Relaxed surfaces of NaSr2La5Zn16Al8 (P4/mmm)

Miller indices refer to the conventional cell with roughly a = 4.2 Å, c = 37.7 Å. A slab's termination, or an adsorbate's site, needn't be the most stable one. Unless it was free, the lattice is the bulk crystal's, which may come from another functional.

A (001) slab (8 Al, 5 La, 1 Na, 2 Sr and 16 Zn atoms), relaxed in r2SCAN+rVV10 with the first 24 atoms held:
32
Lattice="4.256 0 0 0 4.256 0 0 0 50.3239" pbc="T T F"
La 2.128 2.128 13.227
Zn 0 0 14.502
Al 2.128 0 15.977
Al 0 2.128 15.977
Zn 2.128 2.128 17.473
La 0 0 18.685
Zn 2.128 2.128 19.952
Zn 2.128 0 21.304
Zn 0 2.128 21.304
Zn 0 0 22.667
La 2.128 2.128 23.915
Zn 0 0 25.163
Zn 2.128 0 26.526
Zn 0 2.128 26.526
Zn 2.128 2.128 27.878
La 0 0 29.146
Zn 2.128 2.128 30.357
Al 2.128 0 31.853
Al 0 2.128 31.853
Zn 0 0 33.329
La 2.128 2.128 34.603
Zn 0 0 35.798
Al 2.128 0 37.284
Al 0 2.128 37.284
Sr 0 0 7.806
Zn 2.128 2.128 8.985
Al 2.128 0 10.548
Al 0 2.128 10.548
Zn 0 0 12.038
Zn 2.128 2.128 38.794
Sr 0 0 39.993
Na 2.128 2.128 42.662

A (118) slab (40 Al, 25 La, 5 Na, 10 Sr and 80 Zn atoms, net moment 0.1 μB), relaxed in r2SCAN+rVV10 with the first 60 atoms held:
160
Lattice="6.019 0 0 0 44.2925 0 0 0 28.5578" pbc="T T F"
Zn 1.505 20.248 11.909
Zn 4.514 20.248 11.909
Zn 3.009 12.277 12.125
La 0 23.265 12.07
Al 1.505 26.355 12.278
Al 4.514 26.355 12.278
Zn 3.009 34.663 12.28
Zn 3.009 18.286 12.431
La 0 29.481 12.51
Zn 3.009 24.282 12.728
Al 1.505 32.55 12.705
Al 4.514 32.55 12.705
Zn 0 2.357 12.872
Sr 0 35.656 12.923
Sr 3.009 41.478 13.108
Zn 3.009 30.484 13.16
Al 1.505 0.292 13.327
Al 4.514 0.292 13.327
Zn 0 8.56 13.303
La 3.009 3.36 13.522
Zn 0 14.555 13.6
Al 1.505 6.486 13.753
Al 4.514 6.486 13.753
Zn 0 42.471 13.752
Zn 0 20.565 13.907
La 3.009 9.577 13.962
Zn 1.505 12.593 14.123
Zn 4.514 12.593 14.123
Zn 0 4.43 14.214
La 3.009 15.603 14.279
Zn 0 26.776 14.344
Na 3.009 37.749 14.279
Zn 1.505 18.612 14.435
Zn 4.514 18.612 14.435
La 3.009 21.629 14.596
Zn 0 10.641 14.651
Al 1.505 24.719 14.805
Al 4.514 24.719 14.805
Zn 0 33.027 14.806
Zn 0 16.651 14.957
La 3.009 27.845 15.036
Al 1.505 30.914 15.231
Al 4.514 30.914 15.231
Zn 0 22.646 15.255
Zn 3.009 0.722 15.398
Sr 3.009 34.02 15.449
Sr 0 39.842 15.634
Zn 0 28.848 15.686
Zn 3.009 6.924 15.829
Al 1.505 42.948 15.853
Al 4.514 42.948 15.853
La 0 1.724 16.048
Zn 3.009 12.919 16.126
Al 1.505 4.85 16.279
Al 4.514 4.85 16.279
Zn 3.009 40.836 16.278
Zn 3.009 18.929 16.433
La 0 7.941 16.488
Zn 1.505 10.958 16.649
Zn 4.514 10.958 16.649
Sr 3.009 0.595 8.019
Zn 0 5.541 7.981
Al 1.629 3.625 8.315
Al 4.39 3.625 8.315
Zn 0 11.662 8.394
La 3.009 6.662 8.491
Zn 0 1.665 8.697
Al 1.653 9.728 8.74
Al 4.365 9.728 8.74
Zn 0 17.644 8.838
La 3.009 12.802 8.872
Zn 0 7.78 9.01
Zn 1.677 15.789 9.139
Zn 4.342 15.789 9.139
Zn 0 23.667 9.113
La 3.009 18.898 9.235
Na 3.009 41.064 9.287
Zn 0 13.926 9.42
Zn 1.657 21.818 9.417
Zn 4.362 21.818 9.417
Zn 0 29.837 9.469
La 3.009 24.91 9.558
Zn 0 19.96 9.83
Al 1.645 27.915 9.791
Al 4.374 27.915 9.791
Zn 0 35.985 9.827
La 3.009 30.998 9.98
Zn 0 25.97 10.122
Al 1.626 34.021 10.201
Al 4.393 34.021 10.201
Sr 3.009 37.081 10.163
Zn 3.009 4.068 10.461
Zn 0 32.08 10.533
Sr 0 43.227 10.575
Al 1.515 1.998 10.799
Al 4.504 1.998 10.799
Zn 3.009 10.2 10.892
La 0 5.042 11.035
Al 1.474 8.154 11.177
Al 4.545 8.154 11.177
Zn 3.009 16.183 11.21
Zn 3.009 44.169 11.219
Na 0 39.303 11.395
La 0 11.24 11.451
Zn 1.466 14.197 11.521
Zn 4.553 14.197 11.521
Zn 3.009 22.199 11.482
Zn 3.009 6.158 11.702
La 0 17.262 11.812
Zn 3.009 28.402 11.93
Zn 3.009 2.804 16.628
La 0 13.944 16.746
Zn 3.009 25.048 16.856
Zn 1.466 17.008 17.037
Zn 4.553 17.008 17.037
Zn 3.009 9.007 17.076
La 0 19.965 17.107
Na 0 36.196 17.162
Zn 3.009 15.023 17.348
Zn 3.009 31.329 17.339
Al 1.474 23.052 17.38
Al 4.545 23.052 17.38
La 0 26.163 17.523
Zn 3.009 21.006 17.666
Al 1.515 29.208 17.759
Al 4.504 29.208 17.759
Sr 0 32.271 17.983
Zn 0 43.418 18.025
Zn 3.009 27.138 18.097
Zn 0 5.236 18.435
Sr 3.009 38.417 18.395
Al 1.626 41.478 18.357
Al 4.393 41.478 18.357
La 3.009 0.208 18.578
Zn 0 11.245 18.728
Zn 0 39.513 18.731
Al 1.645 3.291 18.767
Al 4.374 3.291 18.767
La 3.009 6.296 19
Zn 0 1.369 19.088
Zn 1.657 9.387 19.141
Zn 4.362 9.387 19.141
Zn 0 17.28 19.138
La 3.009 12.308 19.323
Na 3.009 34.434 19.271
Zn 0 7.539 19.445
Zn 1.677 15.416 19.419
Zn 4.342 15.416 19.419
Zn 0 23.426 19.548
Zn 0 13.562 19.72
La 3.009 18.404 19.685
Al 1.653 21.477 19.818
Al 4.365 21.477 19.818
Zn 0 29.54 19.861
La 3.009 24.543 20.067
Zn 0 19.544 20.164
Al 1.629 27.581 20.242
Al 4.39 27.581 20.242
Sr 3.009 30.61 20.539
Zn 0 25.664 20.577

A (101) slab (24 Al, 15 La, 3 Na, 6 Sr and 48 Zn atoms, net moment 0.3 μB), relaxed in r2SCAN+rVV10 with the first 45 atoms held:
96
Lattice="4.256 0 0 0 37.4205 0 0 0 29.7376" pbc="T T F"
Zn 2.128 2.927 12.048
Al 0 4.46 12.224
La 0 23.181 12.225
La 2.128 7.124 12.529
Al 2.128 25.87 12.533
Zn 0 27.337 12.701
Al 0 9.856 12.842
Zn 2.128 11.342 13.012
Zn 0 29.79 12.982
Al 2.128 31.266 13.151
Zn 2.128 13.805 13.294
Zn 0 15.148 13.447
Sr 0 33.975 13.461
La 2.128 17.742 13.744
Sr 0 1.509 14.028
Zn 0 20.336 14.041
Zn 2.128 21.679 14.195
Al 2.128 4.218 14.338
Zn 0 5.695 14.507
Zn 2.128 24.142 14.477
Al 0 25.628 14.647
Zn 0 8.148 14.788
Al 2.128 9.614 14.956
La 2.128 28.36 14.96
La 0 12.304 15.264
Al 0 31.024 15.265
Zn 2.128 32.557 15.44
Zn 2.128 14.906 15.562
Zn 0 16.26 15.717
Na 2.128 36.21 15.859
Zn 0 18.74 16.001
Zn 2.128 20.094 16.156
Zn 2.128 2.443 16.277
Al 0 3.976 16.452
La 0 22.697 16.454
La 2.128 6.64 16.757
Al 2.128 25.386 16.761
Zn 0 26.853 16.929
Al 0 9.372 17.07
Zn 2.128 10.858 17.24
Zn 0 29.305 17.21
Al 2.128 30.782 17.379
Zn 2.128 13.321 17.522
Zn 0 14.664 17.676
Sr 0 33.491 17.689
Zn 2.128 4.04 7.73
Al 0 5.246 7.85
La 2.128 7.73 8.306
Al 0 10.307 8.671
Zn 2.128 11.792 8.782
Zn 2.128 14.328 9.027
Zn 0 15.699 9.297
Sr 0 2.247 9.621
La 2.128 18.223 9.559
Zn 0 20.763 9.921
Zn 2.128 22.158 9.976
Al 2.128 4.787 10.19
Zn 0 6.187 10.253
Zn 2.128 24.673 10.256
Al 0 26.165 10.456
Zn 0 8.611 10.579
Al 2.128 10.086 10.734
La 2.128 28.818 10.738
La 0 12.849 10.964
Al 0 31.447 11.015
Zn 2.128 32.917 11.155
Na 2.128 36.286 11.187
Zn 2.128 15.446 11.375
Zn 0 16.774 11.513
Zn 0 19.178 11.8
Zn 2.128 20.515 11.962
La 2.128 17.264 18.035
Zn 0 19.914 18.247
Sr 0 1.208 18.422
Zn 2.128 21.248 18.393
Al 2.128 3.777 18.477
Zn 0 5.22 18.742
Zn 2.128 23.662 18.689
Al 0 25.11 18.86
Zn 0 7.713 19.03
Al 2.128 9.199 19.167
La 2.128 27.804 19.241
La 0 11.781 19.468
Al 0 30.497 19.494
Zn 2.128 14.418 19.718
Zn 2.128 32.003 19.738
Zn 0 15.767 20.009
Zn 0 18.303 20.275
Zn 2.128 19.668 20.281
Na 2.128 35.444 20.295
La 0 22.242 20.668
Al 2.128 24.798 20.967
Zn 0 26.256 21.167
Zn 0 28.753 21.459
Al 2.128 30.167 21.565
Sr 0 32.515 22.145

A (101) slab (40 Al, 25 La, 5 Na, 10 Sr and 80 Zn atoms, net moment 1.3 μB), relaxed in r2SCAN+rVV10 with the first 45 atoms held:
160
Lattice="4.256 0 0 0 37.4205 0 0 0 38.1945" pbc="T T F"
Zn 2.128 2.443 16.277
Al 0 3.976 16.452
La 0 22.697 16.454
La 2.128 6.64 16.757
Al 2.128 25.386 16.761
Zn 0 26.853 16.929
Al 0 9.372 17.07
Zn 2.128 10.858 17.24
Zn 0 29.305 17.21
Al 2.128 30.782 17.379
Zn 2.128 13.321 17.522
Zn 0 14.664 17.676
Sr 0 33.491 17.689
La 2.128 17.258 17.973
Sr 0 1.025 18.256
Zn 0 19.852 18.27
Zn 2.128 21.195 18.424
Al 2.128 3.734 18.567
Zn 0 5.211 18.736
Zn 2.128 23.658 18.706
Al 0 25.144 18.876
Zn 0 7.664 19.016
Al 2.128 9.13 19.184
La 2.128 27.876 19.188
La 0 11.82 19.492
Al 0 30.54 19.493
Zn 2.128 32.073 19.669
Zn 2.128 14.422 19.79
Zn 0 15.776 19.945
Na 2.128 35.726 20.087
Zn 0 18.256 20.229
Zn 2.128 19.61 20.384
Zn 2.128 1.959 20.505
Al 0 3.492 20.681
La 0 22.212 20.682
La 2.128 6.156 20.986
Al 2.128 24.902 20.99
Zn 0 26.368 21.158
Al 0 8.888 21.298
Zn 0 28.821 21.439
Zn 2.128 10.374 21.469
Al 2.128 30.298 21.608
Zn 2.128 12.837 21.751
Zn 0 14.18 21.904
Sr 0 33.007 21.918
Zn 2.128 4.089 7.716
Al 0 5.302 7.885
La 2.128 7.801 8.315
Al 0 10.353 8.661
Zn 2.128 11.84 8.778
Zn 2.128 14.384 9.018
Zn 0 15.742 9.289
La 2.128 18.25 9.526
Sr 0 2.296 9.591
Zn 0 20.759 9.867
Zn 2.128 22.154 9.904
Al 2.128 4.888 10.163
Zn 2.128 24.696 10.237
Zn 0 6.275 10.275
Al 0 26.198 10.463
Zn 0 8.684 10.592
Al 2.128 10.135 10.73
La 2.128 28.815 10.746
La 0 12.867 10.963
Al 0 31.418 11.005
Na 2.128 36.149 11.03
Zn 2.128 32.842 11.141
Zn 2.128 15.478 11.378
Zn 0 16.812 11.507
Zn 0 19.207 11.779
Zn 2.128 20.54 11.947
Zn 2.128 3.033 11.962
La 0 23.194 12.127
Al 0 4.539 12.219
Al 2.128 25.915 12.521
La 2.128 7.189 12.577
Zn 0 27.362 12.726
Al 0 9.89 12.874
Zn 2.128 11.37 12.993
Zn 0 29.79 13.001
Al 2.128 31.208 13.175
Zn 2.128 13.823 13.27
Zn 0 15.171 13.412
Sr 0 33.908 13.394
La 2.128 17.76 13.776
Sr 0 1.504 13.89
Zn 0 20.37 14.005
Zn 2.128 21.717 14.164
Al 2.128 4.227 14.319
Zn 2.128 24.168 14.448
Zn 0 5.702 14.518
Al 0 25.633 14.659
Zn 0 8.158 14.809
Al 2.128 9.637 14.957
La 2.128 28.347 14.992
La 0 12.338 15.26
Al 0 31.009 15.288
Zn 2.128 32.542 15.426
Zn 2.128 14.909 15.556
Zn 0 16.265 15.719
Na 2.128 36.201 15.806
Zn 0 18.76 16.003
Zn 2.128 20.124 16.141
La 2.128 16.762 22.217
Sr 0 0.54 22.501
Zn 0 19.342 22.512
Zn 2.128 20.684 22.656
Al 2.128 3.244 22.792
Zn 2.128 23.164 22.906
Zn 0 4.723 22.985
Al 0 24.656 23.099
Zn 0 7.177 23.264
Al 2.128 8.647 23.377
La 2.128 27.377 23.417
La 0 11.326 23.695
Al 0 30.03 23.736
Zn 2.128 31.555 23.91
Zn 2.128 13.932 24.065
Zn 0 15.28 24.202
Zn 0 17.735 24.489
Na 2.128 35.335 24.531
Zn 2.128 19.086 24.651
Zn 2.128 1.463 24.774
Al 0 3.01 24.92
La 0 21.72 24.876
Al 2.128 24.395 25.17
La 2.128 5.707 25.271
Zn 0 25.852 25.405
Al 0 8.433 25.527
Zn 2.128 9.874 25.661
Zn 0 28.302 25.699
Al 2.128 29.783 25.846
Zn 2.128 12.285 25.953
Zn 0 13.618 26.097
Sr 0 32.464 26.209
La 2.128 16.265 26.522
Zn 0 18.935 26.699
Al 2.128 2.844 26.95
Zn 2.128 20.266 26.856
Sr 0 0.298 26.972
Zn 2.128 22.677 27.116
Zn 0 4.274 27.211
Al 0 24.109 27.314
Zn 0 6.776 27.503
Al 2.128 8.253 27.627
La 2.128 26.806 27.692
La 0 10.805 27.931
Al 0 29.487 27.976
Zn 2.128 13.397 28.147
Zn 2.128 30.996 28.215
Zn 0 14.745 28.445
Zn 0 17.312 28.736
Zn 2.128 18.69 28.746
Na 2.128 34.476 28.761
La 0 21.245 29.117
Al 2.128 23.797 29.403
Zn 0 25.25 29.624
Zn 0 27.738 29.922
Al 2.128 29.145 30.032
Sr 0 31.51 30.605

A (100) slab (24 Al, 15 La, 3 Na, 6 Sr and 48 Zn atoms, net moment 0.3 μB), relaxed in r2SCAN+rVV10 with the first 32 atoms held:
96
Lattice="4.256 0 0 0 37.1776 0 0 0 26.2801" pbc="T T F"
Na 2.128 0 12.076
Zn 2.128 3.677 12.076
Al 0 5.22 12.076
La 2.128 7.901 12.076
Al 0 10.651 12.076
Zn 2.128 12.147 12.076
Zn 2.128 14.626 12.076
Zn 0 15.978 12.076
La 2.128 18.589 12.076
Zn 0 21.2 12.076
Zn 2.128 22.552 12.076
Zn 2.128 25.031 12.076
Al 0 26.527 12.076
La 2.128 29.276 12.076
Al 0 31.958 12.076
Zn 2.128 33.5 12.076
Sr 0 2.494 14.204
Al 2.128 5.22 14.204
Zn 0 6.706 14.204
Zn 0 9.175 14.204
Al 2.128 10.651 14.204
La 0 13.358 14.204
Zn 2.128 15.978 14.204
Zn 0 17.341 14.204
Zn 0 19.837 14.204
Zn 2.128 21.2 14.204
La 0 23.819 14.204
Al 2.128 26.527 14.204
Zn 0 28.002 14.204
Zn 0 30.471 14.204
Al 2.128 31.958 14.204
Sr 0 34.684 14.204
Na 2.128 0 7.389
Zn 2.128 3.945 7.72
Zn 2.128 33.233 7.72
Al 0 5.336 7.752
La 2.128 7.952 7.818
Zn 2.128 12.083 7.818
Zn 2.128 14.637 7.785
Zn 2.128 22.54 7.785
Zn 2.128 25.095 7.818
La 2.128 29.225 7.818
Al 0 31.842 7.752
Al 0 10.582 7.868
Zn 0 16.036 7.908
La 2.128 18.589 7.864
Zn 0 21.142 7.908
Al 0 26.596 7.868
Sr 0 2.54 9.834
Sr 0 34.637 9.834
Zn 0 6.687 9.934
La 0 13.387 9.864
La 0 23.79 9.864
Zn 0 30.49 9.934
Al 2.128 5.251 9.97
Zn 0 9.14 9.967
Al 2.128 10.619 9.952
Zn 2.128 16.032 9.979
Zn 0 17.376 9.971
Zn 0 19.801 9.971
Zn 2.128 21.145 9.979
Al 2.128 26.559 9.952
Zn 0 28.038 9.967
Al 2.128 31.927 9.97
Al 0 5.235 16.333
Al 0 10.675 16.329
Zn 2.128 12.136 16.32
Zn 2.128 14.571 16.301
Zn 0 15.917 16.303
Zn 0 21.261 16.303
Zn 2.128 22.606 16.301
Zn 2.128 25.041 16.32
Al 0 26.503 16.329
Al 0 31.943 16.333
Zn 2.128 3.699 16.375
La 2.128 7.936 16.401
La 2.128 18.589 16.382
La 2.128 29.242 16.401
Zn 2.128 33.478 16.375
Na 2.128 0 16.542
Zn 2.128 15.947 18.341
Zn 2.128 21.23 18.341
Al 2.128 5.275 18.419
La 0 13.318 18.44
La 0 23.859 18.44
Al 2.128 31.903 18.419
Zn 0 6.725 18.491
Zn 0 9.256 18.484
Al 2.128 10.74 18.452
Zn 0 17.312 18.488
Zn 0 19.866 18.488
Al 2.128 26.438 18.452
Zn 0 27.922 18.484
Zn 0 30.452 18.491
Sr 0 2.757 18.631
Sr 0 34.42 18.631

A (117) slab (32 Al, 20 La, 4 Na, 8 Sr and 64 Zn atoms, net moment 0.6 μB), relaxed in r2SCAN+rVV10 with the first 57 atoms held:
128
Lattice="6.019 0 0 3.0095 42.7313 0 0 0 25.4689" pbc="T T F"
Zn 3.009 4.351 11.126
Zn 3.009 16.571 11.132
Zn 3.009 22.588 11.083
Zn 3.009 10.568 11.19
Zn 3.009 28.814 11.152
Zn 3.009 35.081 11.244
Al 1.505 2.316 11.703
Al 4.514 2.316 11.703
La 6.019 5.391 11.715
La 6.019 17.657 11.748
Zn 1.505 20.67 11.725
Zn 4.514 20.67 11.725
La 6.019 23.691 11.708
Al 4.514 26.788 11.733
Al 7.524 26.788 11.733
Sr 3.009 41.934 11.668
Al 1.505 8.525 11.762
Al 4.514 8.525 11.762
La 6.019 11.622 11.787
Zn 1.505 14.643 11.77
Zn 4.514 14.643 11.77
La 6.019 29.922 11.78
Al 4.514 32.997 11.792
Al 7.524 32.997 11.792
Sr 6.019 36.111 11.827
Zn 3.009 0.232 12.251
Zn 3.009 6.499 12.343
Zn 3.009 24.745 12.305
Zn 3.009 12.725 12.412
Zn 3.009 18.743 12.363
Zn 3.009 30.962 12.369
Na 3.009 38.28 13.057
Zn 6.019 2.867 13.745
Zn 6.019 21.104 13.701
Zn 6.019 9.084 13.808
Zn 6.019 15.087 13.75
Zn 6.019 27.33 13.77
Zn 6.019 33.597 13.862
Al 1.505 0.832 14.321
Al 4.514 0.832 14.321
La 3.009 3.907 14.334
Zn 1.505 19.186 14.344
Zn 4.514 19.186 14.344
La 3.009 22.207 14.326
Sr 6.019 40.45 14.286
Al 1.505 7.041 14.38
Al 4.514 7.041 14.38
La 3.009 10.139 14.406
Zn 1.505 13.16 14.388
Zn 4.514 13.16 14.388
La 3.009 16.173 14.366
Al 4.514 25.305 14.352
Al 7.524 25.305 14.352
La 3.009 28.439 14.398
Al 4.514 31.513 14.411
Al 7.524 31.513 14.411
Sr 3.009 34.627 14.446
Na 3.011 41.444 7.856
Zn 6.018 5.744 8.67
Zn 6.017 11.903 8.733
Zn 6.017 17.959 8.749
Zn 6.018 23.947 8.708
Zn 6.018 30.144 8.718
Zn 6.016 36.334 8.734
Zn 1.655 22.116 9.048
Zn 4.362 22.116 9.049
Sr 3.007 37.412 8.974
Sr 3.009 0.776 9.072
Al 1.606 3.809 9.059
Al 4.413 3.808 9.06
La 3.009 6.882 9.109
Al 1.633 9.952 9.141
Al 4.385 9.951 9.142
Zn 1.624 16.067 9.135
Zn 4.394 16.067 9.136
La 3.01 19.184 9.14
La 3.009 25.222 9.097
Al 4.394 28.218 9.101
Al 7.644 28.218 9.1
La 3.01 13.074 9.166
La 3.009 31.331 9.155
Al 4.409 34.365 9.214
Al 7.626 34.367 9.214
Zn 6.02 1.845 9.6
Zn 6.019 8.025 9.621
Zn 6.019 26.298 9.597
Zn 6.018 14.207 9.691
Zn 6.019 20.305 9.664
Zn 6.018 32.428 9.66
Na 6.017 39.684 10.029
Zn 3.009 41.387 14.706
Zn 6.019 5.022 14.84
Zn 6.019 23.265 14.797
Zn 6.018 11.237 14.935
Zn 6.018 17.237 14.878
Zn 6.02 29.482 14.879
Na 6.022 36.884 15.763
Zn 3.01 19.614 16.42
Zn 3.01 1.392 16.458
Zn 3.01 7.538 16.518
Zn 3.009 13.546 16.45
Zn 3.01 25.804 16.491
Zn 3.01 31.94 16.482
Al 4.371 42.187 16.812
Al 7.668 42.189 16.813
Al 1.367 5.609 16.946
Al 4.652 5.61 16.945
Zn 1.344 17.77 16.921
Zn 4.676 17.77 16.921
La 6.019 20.772 16.931
Al 4.661 23.875 16.903
Al 7.378 23.873 16.904
La 6.019 2.517 16.955
La 6.019 8.62 17.006
Zn 1.337 11.725 16.998
Zn 4.681 11.724 16.998
La 6.018 14.662 16.971
La 6.019 26.953 16.988
Al 4.641 30.019 16.999
Al 7.398 30.018 16.999
Sr 6.02 33.085 17.077
Sr 3.01 39.136 17.061
Zn 3.01 15.917 17.349
Zn 3.011 3.697 17.371
Zn 3.009 9.91 17.389
Zn 3.011 21.936 17.355
Zn 3.011 28.1 17.425
Zn 6.02 40.279 17.373

A (114) slab (32 Al, 20 La, 4 Na, 8 Sr and 64 Zn atoms, net moment 0.8 μB), relaxed in r2SCAN+rVV10 with the first 54 atoms held:
128
Lattice="6.019 0 0 0 39.078 0 0 0 28.1983" pbc="T T F"
Zn 0 22.887 11.789
Zn 3.009 3.599 11.87
Sr 0 32.997 11.899
Zn 1.505 18.778 12.04
Zn 4.514 18.778 12.04
La 0 4.736 12.238
Zn 0 14.643 12.283
Al 1.505 29.94 12.491
Al 4.514 29.94 12.491
Zn 3.009 5.948 12.631
La 3.009 15.831 12.668
Zn 3.009 25.714 12.704
Na 3.009 35.37 12.668
Al 1.505 1.721 12.844
Al 4.514 1.721 12.844
Zn 0 17.018 13.052
La 0 26.926 13.097
Zn 1.505 12.883 13.295
Zn 4.514 12.883 13.295
Sr 0 37.742 13.436
Zn 0 8.775 13.546
Zn 3.009 28.062 13.465
Al 1.505 23.846 13.681
Al 4.514 23.846 13.681
Zn 3.009 38.868 13.8
La 3.009 9.928 13.919
Zn 3.009 19.601 13.888
Zn 0 11.134 14.31
La 0 20.807 14.279
Zn 0 30.944 14.398
Al 1.505 6.888 14.517
Al 4.514 6.888 14.517
Zn 0 2.672 14.733
Zn 3.009 21.96 14.652
Sr 3.009 32.07 14.763
Zn 1.505 17.851 14.903
Zn 4.514 17.851 14.903
La 3.009 3.809 15.102
Zn 3.009 13.716 15.146
Al 1.505 29.013 15.354
Al 4.514 29.013 15.354
Zn 0 5.021 15.494
La 0 14.904 15.531
Na 0 34.443 15.531
Zn 0 24.786 15.567
Al 1.505 0.794 15.707
Al 4.514 0.794 15.707
Zn 3.009 16.091 15.915
La 3.009 25.999 15.96
Zn 1.505 11.956 16.158
Zn 4.514 11.956 16.158
Zn 0 27.135 16.328
Sr 3.009 36.815 16.299
Zn 3.009 7.848 16.409
Zn 0 10.638 7.997
La 3.009 11.869 8.298
Zn 0 13.086 8.548
Al 1.637 8.789 8.833
Al 4.382 8.789 8.833
Zn 0 32.562 8.824
Sr 3.009 33.718 8.932
Zn 0 4.489 9.172
Zn 3.009 15.246 9.337
La 3.009 5.699 9.382
Zn 1.411 19.379 9.447
Zn 4.608 19.379 9.447
Zn 0 6.929 9.595
La 0 16.43 9.639
Na 0 36.279 9.635
Al 1.637 30.797 9.77
Al 4.382 30.797 9.77
Al 1.597 2.655 9.961
Al 4.422 2.655 9.961
Zn 3.009 17.634 10.103
Zn 0 26.536 10.051
La 3.009 27.776 10.238
Zn 1.446 13.711 10.481
Zn 4.573 13.711 10.481
Zn 0 28.967 10.505
Sr 3.009 38.704 10.544
Zn 3.009 9.719 10.804
Al 1.602 24.721 10.842
Al 4.417 24.721 10.842
Zn 0 0.828 10.882
La 0 10.808 11.098
Zn 0 20.593 11.085
La 3.009 21.775 11.383
Zn 3.009 12.055 11.476
Al 1.49 7.798 11.609
Al 4.529 7.798 11.609
Zn 3.009 31.971 11.672
Zn 0 37.842 16.526
Al 1.52 22.936 16.589
Al 4.499 22.936 16.589
Zn 0 18.679 16.723
La 0 8.959 16.815
Zn 3.009 10.142 17.113
La 3.009 19.926 17.101
Zn 3.009 29.907 17.316
Al 1.407 6.013 17.357
Al 4.612 6.013 17.357
Zn 0 21.016 17.394
Zn 3.009 1.768 17.693
Zn 1.563 17.024 17.717
Zn 4.455 17.024 17.717
Sr 0 31.108 17.654
La 0 2.958 17.96
Zn 3.009 4.199 18.147
Zn 0 13.101 18.095
Al 1.412 28.08 18.238
Al 4.607 28.08 18.238
Al 1.372 39.015 18.428
Al 4.647 39.015 18.428
La 3.009 14.304 18.56
Zn 3.009 23.805 18.603
Na 3.009 33.534 18.564
Zn 1.599 11.355 18.751
Zn 4.42 11.355 18.751
La 0 25.035 18.817
Zn 0 15.489 18.861
Zn 3.009 26.246 19.026
Sr 0 36.095 19.266
Al 1.373 21.945 19.366
Al 4.646 21.945 19.366
Zn 3.009 37.25 19.375
Zn 3.009 17.648 19.65
La 0 18.866 19.9
Zn 3.009 20.097 20.201

A (114) slab (32 Al, 20 La, 4 Na, 8 Sr and 64 Zn atoms, net moment 1.6 μB), relaxed in r2SCAN+rVV10 with the first 54 atoms held:
128
Lattice="6.019 0 0 0 39.078 0 0 0 28.1983" pbc="T T F"
Zn 0 22.887 11.789
Zn 3.009 3.599 11.87
Sr 0 32.997 11.899
Zn 1.505 18.778 12.04
Zn 4.514 18.778 12.04
La 0 4.736 12.238
Zn 0 14.643 12.283
Al 1.505 29.94 12.491
Al 4.514 29.94 12.491
Zn 3.009 5.948 12.631
La 3.009 15.831 12.668
Zn 3.009 25.714 12.704
Na 3.009 35.37 12.668
Al 1.505 1.721 12.844
Al 4.514 1.721 12.844
Zn 0 17.018 13.052
La 0 26.926 13.097
Zn 1.505 12.883 13.295
Zn 4.514 12.883 13.295
Sr 0 37.742 13.436
Zn 0 8.775 13.546
Zn 3.009 28.062 13.465
Al 1.505 23.846 13.681
Al 4.514 23.846 13.681
Zn 3.009 38.868 13.8
La 3.009 9.928 13.919
Zn 3.009 19.601 13.888
Zn 0 11.134 14.31
La 0 20.807 14.279
Zn 0 30.944 14.398
Al 1.505 6.888 14.517
Al 4.514 6.888 14.517
Zn 0 2.672 14.733
Zn 3.009 21.96 14.652
Sr 3.009 32.07 14.763
Zn 1.505 17.851 14.903
Zn 4.514 17.851 14.903
La 3.009 3.809 15.102
Zn 3.009 13.716 15.146
Al 1.505 29.013 15.354
Al 4.514 29.013 15.354
Zn 0 5.021 15.494
La 0 14.904 15.531
Na 0 34.443 15.531
Zn 0 24.786 15.567
Al 1.505 0.794 15.707
Al 4.514 0.794 15.707
Zn 3.009 16.091 15.915
La 3.009 25.999 15.96
Zn 1.505 11.956 16.158
Zn 4.514 11.956 16.158
Zn 0 27.135 16.328
Sr 3.009 36.815 16.299
Zn 3.009 7.848 16.409
Zn 0 10.644 7.994
La 3.009 11.864 8.289
Zn 0 13.103 8.529
Al 1.635 8.793 8.832
Al 4.384 8.793 8.832
Zn 0 32.568 8.825
Sr 3.009 33.723 8.934
Zn 0 4.489 9.175
Zn 3.009 15.19 9.29
La 3.009 5.7 9.38
Zn 1.652 19.477 9.487
Zn 4.367 19.477 9.487
Zn 0 6.931 9.593
Na 0 36.277 9.636
La 0 16.512 9.668
Al 1.638 30.803 9.77
Al 4.381 30.803 9.77
Al 1.598 2.654 9.961
Al 4.421 2.654 9.961
Zn 3.009 17.53 10.109
Zn 0 26.548 10.05
La 3.009 27.782 10.237
Zn 1.428 13.719 10.474
Zn 4.591 13.719 10.474
Zn 0 28.974 10.504
Sr 3.009 38.703 10.544
Zn 3.009 9.728 10.802
Al 1.596 24.733 10.842
Al 4.422 24.733 10.842
Zn 0 0.828 10.882
Zn 0 20.57 10.991
La 0 10.806 11.095
La 3.009 21.819 11.414
Zn 3.009 12.071 11.466
Al 1.491 7.801 11.607
Al 4.528 7.801 11.607
Zn 3.009 31.973 11.674
Zn 0 37.839 16.524
Al 1.519 22.933 16.591
Al 4.5 22.933 16.591
Zn 0 18.663 16.732
La 0 8.915 16.784
La 3.009 19.929 17.103
Zn 3.009 10.164 17.207
Zn 3.009 29.906 17.316
Al 1.413 6.001 17.357
Al 4.606 6.001 17.357
Zn 0 21.007 17.396
Zn 3.009 1.76 17.694
Zn 1.582 17.015 17.724
Zn 4.437 17.015 17.724
Sr 0 31.109 17.654
La 0 2.952 17.961
Zn 3.009 4.187 18.148
Zn 0 13.205 18.09
Al 1.412 28.081 18.237
Al 4.607 28.081 18.237
Al 1.372 39.009 18.428
Al 4.647 39.009 18.428
La 3.009 14.222 18.531
Zn 3.009 23.803 18.605
Na 3.009 33.535 18.562
Zn 1.357 11.257 18.711
Zn 4.662 11.257 18.711
La 0 25.034 18.818
Zn 0 15.544 18.909
Zn 3.009 26.245 19.023
Sr 0 36.089 19.264
Al 1.374 21.942 19.366
Al 4.645 21.942 19.366
Zn 3.009 37.244 19.373
Zn 3.009 17.631 19.669
La 0 18.871 19.909
Zn 3.009 20.09 20.204
